Relaxed point defects in BaSi2O5 (Pnma)

Each is one defect in a periodic cell, named by the atoms that it adds and removes. Nearby atoms may have rearranged, and its site needn't be the most stable one. Unless it was free, the lattice is the bulk crystal's, which may come from another functional.

One interstitial Cu atom (Ba16CuO80Si32, charge +1), loosely relaxed in r2SCAN:
129
Lattice="0 7.699 -9.265 0 7.699 9.265 13.5604 0 0" pbc="T T T"
Si 4.248 8.084 -8.62
O 9.783 8.145 -8.527
O 12.4 7.413 -8.136
O 5.55 7.422 -7.996
O 2.93 8.142 -7.665
Si 11.095 8.081 -7.552
O 2.158 5.766 -6.823
Si 2.447 7.306 -6.338
O 10.594 7.284 -6.213
Ba 6.179 5.77 -5.82
O 7.952 7.978 -5.824
O 1.143 7.958 -5.74
Ba 12.952 5.762 -5.614
O 3.767 7.22 -5.371
Si 9.272 7.322 -5.253
O 8.975 5.767 -4.826
O 4.539 9.569 -4.515
Si 4.239 11.093 -4.063
Si 4.258 3.509 -4.04
Si 4.251 8.027 -4.038
O 9.744 3.431 -3.901
O 9.743 8.098 -3.891
O 9.724 11.132 -3.902
Ba 0.562 9.613 -3.643
O 12.382 4.128 -3.508
O 5.582 4.155 -3.465
O 5.581 7.392 -3.465
O 12.379 7.407 -3.5
O 12.375 11.818 -3.539
O 5.6 11.667 -3.424
Ba 7.407 9.572 -3.29
O 2.943 3.432 -3.078
O 2.942 8.11 -3.068
O 2.968 11.113 -3.056
Si 11.061 11.17 -2.951
Si 11.066 3.477 -2.934
Si 11.064 8.06 -2.923
O 11.342 9.62 -2.501
O 2.238 13.471 -2.163
O 2.157 5.769 -2.149
Si 2.454 4.214 -1.725
Si 2.454 7.322 -1.719
Si 2.504 11.921 -1.7
O 10.583 4.269 -1.584
O 10.587 7.27 -1.57
O 10.59 11.969 -1.601
Ba 6.193 5.78 -1.358
O 7.96 3.545 -1.195
O 7.961 7.996 -1.191
O 1.153 3.545 -1.136
O 1.152 7.989 -1.13
O 1.187 11.278 -1.12
O 7.944 11.307 -1.13
Ba 12.955 5.773 -0.997
Ba 12.975 13.464 -0.982
O 3.793 4.254 -0.784
O 3.788 7.275 -0.772
O 3.822 11.966 -0.722
Ba 6.304 13.472 -0.675
Si 9.268 4.218 -0.613
Si 9.267 7.323 -0.608
Si 9.306 11.914 -0.599
O 8.949 5.769 -0.178
O 9.064 13.467 -0.104
O 4.579 1.91 0.166
O 4.578 9.627 0.16
Si 4.289 3.47 0.556
Si 4.29 8.068 0.561
Si 4.254 11.155 0.635
O 9.756 3.435 0.739
O 9.783 11.085 0.724
O 9.751 8.095 0.751
Ba 0.577 1.929 0.985
Ba 0.577 9.607 0.986
O 5.633 4.126 1.069
O 12.39 4.146 1.128
O 5.634 7.413 1.077
O 12.388 7.387 1.139
O 12.4 11.819 1.12
Ba 7.389 1.909 1.321
Ba 7.388 9.626 1.311
O 5.554 11.816 1.264
O 3 3.444 1.557
O 3.006 8.102 1.569
O 2.932 11.099 1.585
Si 11.078 3.485 1.707
Si 11.077 8.052 1.714
Si 11.093 11.154 1.704
O 11.383 1.935 2.148
O 11.38 9.604 2.15
O 2.228 5.773 2.492
Si 2.514 4.22 2.91
Ba 6.322 5.774 2.916
Si 2.513 7.325 2.918
Si 2.448 11.922 2.919
O 10.588 11.955 3.039
O 10.586 4.273 3.055
O 10.588 7.273 3.068
O 7.95 3.559 3.397
O 7.952 7.986 3.409
O 7.949 11.261 3.437
O 1.213 3.553 3.499
O 1.212 7.989 3.509
O 1.145 11.267 3.517
Ba 12.976 5.771 3.633
O 3.85 4.257 3.878
O 3.848 7.284 3.888
O 3.774 11.995 3.88
Si 9.255 4.217 4.004
Si 9.255 7.322 4.014
Si 9.272 11.913 4.006
O 8.931 5.768 4.422
O 4.56 9.661 4.772
Si 4.241 8.138 5.216
O 9.718 8.1 5.378
Ba 0.558 9.625 5.617
O 12.373 7.415 5.733
Cu 5.585 5.761 5.841
O 5.595 7.554 5.86
Ba 7.399 9.66 5.97
O 2.967 8.132 6.221
Si 11.061 8.065 6.32
O 11.341 9.618 6.763
Si 2.497 7.32 7.572
O 10.594 7.276 7.677
O 7.949 7.94 8.145
O 1.178 7.961 8.151
O 3.812 7.272 8.554
Si 9.307 7.323 8.675

One interstitial Cu atom (Ba16CuO80Si32, charge +3), loosely relaxed in r2SCAN:
129
Lattice="0 7.699 -9.265 0 7.699 9.265 13.5604 0 0" pbc="T T T"
Si 4.3 8.08 -8.611
O 9.738 8.126 -8.494
O 5.618 7.417 -8.054
O 12.373 7.47 -8.11
O 2.958 8.079 -7.676
Si 11.053 8.114 -7.521
O 2.224 5.697 -6.837
Si 2.488 7.237 -6.366
O 10.595 7.31 -6.177
Ba 6.194 5.77 -5.957
O 1.142 7.856 -5.804
O 7.949 8.003 -5.827
Ba 12.917 5.664 -5.728
O 3.771 7.215 -5.352
Si 9.253 7.33 -5.245
O 8.962 5.773 -4.837
O 4.452 9.601 -4.5
O 9.761 3.426 -3.96
Si 4.311 3.499 -3.997
Si 4.292 8.028 -4.033
Si 4.289 11.146 -4.041
O 9.969 11.175 -3.993
O 9.71 8.112 -3.873
O 12.394 4.146 -3.551
Ba 0.548 8.902 -3.638
O 12.586 11.826 -3.6
O 12.276 7.207 -3.491
O 5.643 7.436 -3.482
Cu 0.908 11.685 -3.541
O 5.613 4.204 -3.442
Ba 7.398 9.609 -3.326
O 5.539 11.728 -3.297
O 2.869 11.2 -3.129
O 3.004 3.455 -3.016
Si 11.071 3.495 -2.984
O 3.018 8.033 -3
Si 11.234 11.138 -2.989
Si 11.032 8.018 -2.935
O 11.537 9.574 -2.645
O 2.15 5.751 -2.046
Si 2.462 4.185 -1.66
O 10.755 11.935 -1.652
Si 2.527 12.04 -1.742
O 10.571 4.291 -1.641
Si 2.542 7.275 -1.621
O 1.005 11.463 -1.593
O 10.568 7.369 -1.525
O 8.067 11.323 -1.371
Ba 6.189 5.755 -1.313
Ba 6.24 13.491 -1.273
O 1.131 3.493 -1.16
O 7.945 3.554 -1.187
O 7.906 7.998 -1.184
O 1.23 8.015 -1.112
Ba 12.936 5.709 -0.996
Ba 12.88 13.664 -0.886
O 3.862 7.221 -0.678
O 3.692 11.902 -0.687
Si 9.373 11.93 -0.729
Si 9.271 4.228 -0.645
O 3.717 4.254 -0.618
Si 9.219 7.343 -0.601
O 8.958 5.777 -0.208
O 9.097 13.466 -0.239
O 4.615 9.597 0.16
O 4.543 1.956 0.294
Si 4.332 8.057 0.649
Si 4.287 11.122 0.642
O 9.795 11.106 0.618
O 9.794 3.437 0.686
Si 4.203 3.489 0.738
O 9.677 8.118 0.766
Ba 0.582 1.891 0.952
O 12.445 4.121 1.126
O 12.33 7.402 1.13
Ba 0.539 9.564 1.094
O 12.41 11.857 1.1
O 5.585 11.847 1.156
Ba 7.361 1.949 1.34
O 5.498 4.17 1.332
O 5.641 7.427 1.261
Ba 7.38 9.65 1.323
O 2.987 8.125 1.576
O 2.965 11.031 1.595
Si 11.071 11.192 1.631
O 2.856 3.42 1.732
Si 11.091 3.506 1.677
Si 11.018 8.101 1.685
O 11.377 9.647 2.077
O 11.343 1.968 2.179
O 2.17 5.821 2.542
Si 2.487 7.389 2.94
Si 2.491 11.859 2.93
Si 2.504 4.319 3.041
O 10.586 4.386 2.961
O 10.547 11.981 2.965
O 10.565 7.365 3.072
Ba 6.224 5.843 3.34
O 1.141 8.054 3.444
O 7.933 11.27 3.411
O 7.998 3.557 3.5
Ba 12.884 5.97 3.453
O 7.933 8.031 3.473
O 1.156 11.226 3.49
O 1.207 3.762 3.865
O 3.858 4.35 3.941
O 3.778 7.34 3.927
O 3.802 11.929 3.897
Si 9.323 4.269 3.993
Si 9.25 7.369 4.042
Si 9.257 11.926 3.973
O 8.98 5.803 4.451
O 4.67 9.651 4.86
Si 4.311 8.108 5.272
O 9.729 8.133 5.402
Ba 0.583 9.663 5.633
O 12.37 7.391 5.739
O 5.589 7.374 5.84
Ba 7.375 9.637 5.959
O 2.99 8.234 6.235
Si 11.078 8.1 6.32
O 11.402 9.652 6.721
O 2.327 5.867 7.048
Si 2.538 7.422 7.568
O 10.627 7.368 7.711
O 7.961 7.979 8.097
O 1.186 7.976 8.16
O 3.845 7.33 8.535
Si 9.297 7.353 8.664

One interstitial Cu atom (Ba16CuO80Si32, charge -1), loosely relaxed in r2SCAN:
129
Lattice="0 7.699 -9.265 0 7.699 9.265 13.5604 0 0" pbc="T T T"
Si 4.254 8.076 -8.644
O 9.752 8.157 -8.633
O 5.55 7.404 -8.051
O 12.386 7.397 -8.148
O 2.935 8.135 -7.675
Si 11.031 8.059 -7.652
O 2.202 5.765 -6.795
Si 2.47 7.316 -6.335
O 10.555 7.302 -6.27
Ba 6.188 5.768 -5.974
O 1.151 7.957 -5.752
O 7.922 7.992 -5.842
Ba 12.908 5.756 -5.724
O 3.791 7.269 -5.368
Si 9.245 7.324 -5.297
O 8.955 5.765 -4.87
O 4.54 9.625 -4.476
Si 4.283 3.472 -4.022
Si 4.277 8.072 -4.027
Si 4.253 11.175 -4.027
O 9.735 3.433 -3.939
O 9.739 8.09 -3.933
O 9.795 11.097 -3.939
Ba 0.568 9.593 -3.665
O 12.376 4.157 -3.562
O 12.373 7.327 -3.551
O 12.399 11.837 -3.541
O 5.594 4.13 -3.442
O 5.593 7.43 -3.44
O 5.568 11.824 -3.446
Ba 7.37 9.672 -3.279
O 2.962 3.426 -3.055
O 2.955 8.119 -3.06
O 2.928 11.133 -3.065
Si 11.064 3.492 -2.988
Si 11.074 8.028 -2.99
Si 11.109 11.145 -2.941
O 11.437 9.575 -2.602
O 2.197 5.772 -2.143
O 2.154 13.466 -2.118
Si 2.484 4.218 -1.706
Si 2.479 7.328 -1.71
Si 2.44 11.905 -1.705
O 10.578 4.271 -1.631
O 10.583 7.287 -1.613
O 10.652 11.833 -1.543
Ba 6.184 5.774 -1.334
Ba 6.121 13.462 -1.264
O 7.943 3.556 -1.241
O 7.942 7.978 -1.238
O 1.166 3.564 -1.133
Ba 12.959 5.768 -1.051
O 1.16 7.979 -1.138
O 1.127 11.234 -1.145
O 7.841 11.189 -1.025
Ba 12.913 13.458 -0.976
O 3.804 7.29 -0.751
Si 9.256 4.216 -0.667
O 3.806 4.265 -0.743
Si 9.255 7.322 -0.658
O 3.753 11.929 -0.732
Si 9.179 12.048 -0.708
O 8.95 5.767 -0.241
O 4.564 1.924 0.177
O 4.581 9.617 0.191
O 9.137 13.463 0.217
Si 4.29 3.48 0.612
Si 4.289 8.061 0.612
O 9.739 11.083 0.627
Si 4.254 11.163 0.624
O 9.743 3.452 0.692
O 9.733 8.074 0.71
Ba 0.559 1.908 0.982
Ba 0.547 9.629 0.983
O 12.39 4.135 1.057
O 12.382 7.393 1.068
O 12.379 11.842 1.116
O 5.602 4.138 1.19
O 5.594 7.384 1.183
O 5.543 11.849 1.217
Ba 7.397 1.85 1.255
Ba 7.397 9.691 1.261
O 2.96 3.443 1.567
Si 11.08 3.465 1.633
O 2.955 8.101 1.561
Si 11.075 8.07 1.642
O 2.93 11.097 1.586
Si 11.02 11.179 1.602
O 11.368 9.622 2.049
O 11.37 1.917 2.061
O 2.153 5.773 2.499
Si 2.461 4.217 2.917
Si 2.461 7.331 2.915
Si 2.47 11.913 2.929
O 10.615 4.248 2.997
O 10.617 7.301 3.017
O 10.548 11.928 2.992
Ba 6.182 5.771 3.322
O 7.966 3.579 3.422
O 7.961 7.955 3.43
O 7.912 11.243 3.428
O 1.151 3.54 3.483
O 1.151 8.005 3.484
O 1.152 11.276 3.515
Ba 12.964 5.775 3.613
O 3.774 4.274 3.891
O 3.779 7.283 3.884
O 3.793 11.955 3.892
Si 9.311 4.184 3.972
Si 9.305 7.351 3.982
Si 9.241 11.905 3.966
O 9.078 5.766 4.423
O 4.562 9.615 4.815
Si 4.258 8.061 5.242
O 9.775 8.123 5.348
Ba 0.569 9.64 5.609
O 12.392 7.416 5.728
O 5.566 7.398 5.821
Ba 7.365 9.567 5.978
O 2.93 8.1 6.2
Si 11.093 8.081 6.339
Cu 8.808 5.73 6.54
O 11.391 9.649 6.711
Si 2.442 7.327 7.56
O 10.643 7.348 7.718
O 1.13 7.999 8.123
O 7.865 8.017 8.217
O 3.754 7.299 8.535
Si 9.197 7.183 8.589

One interstitial Cu atom (Ba16CuO80Si32, atomic moments summing to 0.6 μB), loosely relaxed in r2SCAN:
129
Lattice="0 7.699 -9.265 0 7.699 9.265 13.5604 0 0" pbc="T T T"
Si 4.258 8.078 -8.644
O 9.767 8.169 -8.583
O 12.385 7.399 -8.159
O 5.565 7.406 -8.067
O 2.941 8.133 -7.675
Si 11.067 8.074 -7.605
O 2.2 5.766 -6.794
Si 2.474 7.317 -6.335
O 10.568 7.297 -6.251
Ba 6.177 5.768 -5.968
O 7.934 8.002 -5.847
Ba 12.937 5.764 -5.672
O 1.155 7.956 -5.748
O 3.798 7.27 -5.373
Si 9.247 7.327 -5.286
O 8.95 5.767 -4.872
O 4.562 9.617 -4.465
Si 4.285 3.475 -4.023
Si 4.282 8.064 -4.026
O 9.767 11.095 -3.961
Si 4.262 11.166 -4.019
O 9.728 3.431 -3.928
O 9.73 8.098 -3.923
Ba 0.575 9.597 -3.649
O 12.368 4.129 -3.543
O 12.368 7.39 -3.538
O 12.374 11.83 -3.524
O 5.602 4.129 -3.446
O 5.6 7.413 -3.446
O 5.573 11.818 -3.431
Ba 7.347 9.639 -3.304
O 2.966 3.425 -3.057
O 2.962 8.111 -3.062
O 2.936 11.122 -3.06
Si 11.05 3.483 -2.965
Si 11.054 8.048 -2.963
Si 11.068 11.153 -2.953
O 11.354 9.602 -2.526
O 2.19 5.769 -2.145
O 2.17 13.466 -2.131
Si 2.482 4.216 -1.709
Si 2.481 7.323 -1.712
Si 2.448 11.906 -1.708
O 10.565 4.278 -1.62
O 10.569 7.268 -1.609
O 10.554 11.945 -1.613
Ba 6.174 5.77 -1.329
Ba 6.088 13.465 -1.26
O 7.941 3.531 -1.216
O 7.943 8.007 -1.211
O 1.166 3.554 -1.141
Ba 12.968 5.768 -1.052
O 1.165 7.984 -1.141
O 1.128 11.252 -1.142
O 7.898 11.256 -1.112
Ba 12.94 13.465 -0.999
Si 9.248 4.216 -0.651
O 3.801 4.266 -0.741
O 3.802 7.278 -0.747
O 3.758 11.934 -0.729
Si 9.249 7.322 -0.646
Si 9.237 11.944 -0.61
O 8.924 5.768 -0.235
O 9.093 13.463 0.027
O 4.568 1.928 0.182
O 4.574 9.61 0.186
Si 4.281 3.483 0.614
Si 4.28 8.055 0.612
Si 4.26 11.158 0.622
O 9.755 3.45 0.702
O 9.751 8.082 0.713
O 9.766 11.059 0.68
Ba 0.585 1.919 0.974
Ba 0.583 9.617 0.974
O 12.407 4.13 1.053
O 12.404 7.398 1.061
O 12.384 11.832 1.104
O 5.595 4.138 1.194
O 5.591 7.392 1.191
O 5.566 11.833 1.198
Ba 7.361 1.905 1.273
Ba 7.359 9.629 1.276
O 2.955 3.439 1.573
Si 11.097 3.472 1.633
O 2.952 8.097 1.567
Si 11.096 8.061 1.64
O 2.944 11.1 1.591
Si 11.066 11.159 1.659
O 11.388 1.928 2.089
O 11.389 9.607 2.09
O 2.163 5.768 2.51
Si 2.467 4.213 2.928
Si 2.467 7.325 2.925
Si 2.474 11.915 2.932
O 10.633 4.257 2.995
O 10.634 7.281 3.006
O 10.564 11.937 3.01
Ba 6.163 5.768 3.32
O 7.969 3.585 3.379
O 7.967 7.949 3.384
O 7.93 11.234 3.416
O 1.155 3.542 3.498
O 1.156 7.995 3.497
O 1.155 11.277 3.517
Ba 12.982 5.769 3.621
Si 9.312 4.178 3.939
O 3.787 4.261 3.895
O 3.788 7.283 3.889
Si 9.309 7.354 3.946
O 3.798 11.964 3.893
Si 9.245 11.906 3.977
O 9.086 5.765 4.394
O 4.568 9.62 4.807
Si 4.263 8.069 5.245
O 9.762 8.133 5.314
Ba 0.576 9.637 5.616
O 12.372 7.411 5.743
O 5.572 7.41 5.83
Ba 7.346 9.592 5.96
O 2.937 8.112 6.203
Si 11.064 8.079 6.318
Cu 8.672 5.739 6.365
O 11.34 9.631 6.753
Si 2.45 7.328 7.556
O 10.554 7.279 7.655
O 1.13 7.984 8.122
O 7.899 7.972 8.156
O 3.759 7.3 8.535
Si 9.238 7.284 8.658

One interstitial Cu atom (Ba16CuO80Si32, charge +2, atomic moments summing to 1 μB), loosely relaxed in r2SCAN:
129
Lattice="0 7.699 -9.265 0 7.699 9.265 13.5604 0 0" pbc="T T T"
Si 4.297 8.086 -8.63
O 9.751 8.139 -8.529
O 5.613 7.427 -8.066
O 12.38 7.465 -8.131
O 2.954 8.08 -7.694
Si 11.058 8.113 -7.548
O 2.217 5.713 -6.817
Si 2.492 7.258 -6.368
O 10.595 7.305 -6.208
Ba 6.2 5.775 -5.951
O 7.949 7.993 -5.855
O 1.149 7.887 -5.806
Ba 12.927 5.677 -5.72
O 3.782 7.246 -5.365
Si 9.255 7.333 -5.268
O 8.981 5.78 -4.832
O 4.478 9.628 -4.499
Si 4.316 3.497 -3.993
Si 4.301 8.056 -4.042
Si 4.306 11.176 -4.03
O 9.913 11.176 -3.966
O 9.756 3.43 -3.949
O 9.719 8.13 -3.906
Ba 0.565 8.968 -3.632
O 12.539 11.859 -3.579
O 12.392 4.145 -3.548
O 12.286 7.238 -3.511
O 5.644 7.451 -3.489
Cu 0.876 11.76 -3.542
O 5.614 4.198 -3.435
Ba 7.402 9.637 -3.341
O 5.583 11.759 -3.333
O 2.904 11.211 -3.117
O 3.01 3.436 -3.007
Si 11.068 3.499 -2.977
Si 11.031 8.036 -2.956
O 3.019 8.054 -3.016
Si 11.202 11.16 -2.99
O 11.517 9.592 -2.648
O 2.286 13.558 -2.193
O 2.181 5.755 -2.081
Si 2.476 4.194 -1.663
Si 2.526 12.023 -1.732
O 10.574 4.299 -1.634
Si 2.548 7.283 -1.644
O 10.566 7.362 -1.556
O 10.728 11.938 -1.636
O 1.028 11.434 -1.539
Ba 6.201 5.762 -1.328
O 8.046 11.309 -1.324
Ba 6.235 13.491 -1.294
O 1.138 3.526 -1.15
O 7.949 3.568 -1.19
O 7.911 7.995 -1.204
O 1.223 7.993 -1.129
Ba 12.928 5.713 -1.012
Ba 12.904 13.641 -0.909
O 3.866 7.241 -0.699
O 3.717 11.934 -0.687
Si 9.354 11.932 -0.707
Si 9.271 4.237 -0.641
O 3.728 4.274 -0.618
Si 9.224 7.35 -0.619
O 8.975 5.788 -0.197
O 9.08 13.476 -0.235
O 4.609 9.614 0.155
O 4.531 1.961 0.27
Si 4.334 8.069 0.636
Si 4.291 11.141 0.64
O 9.792 11.123 0.645
O 9.793 3.448 0.693
Si 4.217 3.496 0.733
O 9.695 8.147 0.732
Ba 0.582 1.9 0.943
O 12.44 4.135 1.126
O 12.341 7.419 1.105
Ba 0.557 9.599 1.053
O 12.41 11.873 1.112
O 5.639 7.436 1.246
O 5.591 11.85 1.171
Ba 7.37 1.962 1.331
O 5.52 4.16 1.319
Ba 7.378 9.66 1.321
O 2.982 8.131 1.555
O 2.968 11.054 1.597
Si 11.077 11.202 1.645
O 2.869 3.428 1.724
Si 11.093 3.509 1.679
Si 11.027 8.111 1.665
O 11.39 9.653 2.072
O 11.356 1.964 2.158
O 2.171 5.826 2.523
Si 2.488 7.394 2.922
Si 2.49 11.872 2.936
Si 2.508 4.325 3.037
O 10.6 4.36 2.985
O 10.563 7.361 3.04
O 10.565 11.977 2.989
Ba 6.234 5.828 3.332
Ba 12.873 5.973 3.447
O 1.145 8.06 3.43
O 7.94 11.28 3.405
O 7.996 3.568 3.47
O 7.937 8.03 3.452
O 1.156 11.234 3.492
O 1.212 3.786 3.851
O 3.861 4.366 3.939
O 3.786 7.348 3.901
O 3.796 11.939 3.909
Si 9.312 4.264 3.993
Si 9.251 7.37 4.02
Si 9.257 11.929 3.979
O 8.992 5.807 4.441
O 4.661 9.65 4.85
Si 4.312 8.104 5.255
O 9.742 8.145 5.372
Ba 0.583 9.669 5.629
O 12.382 7.422 5.722
O 5.59 7.378 5.827
Ba 7.37 9.645 5.951
O 2.98 8.208 6.209
Si 11.078 8.105 6.306
O 11.384 9.653 6.737
Si 2.529 7.417 7.557
O 10.621 7.341 7.68
O 1.187 8.005 8.144
O 7.963 7.984 8.067
O 3.842 7.335 8.516
Si 9.292 7.354 8.64
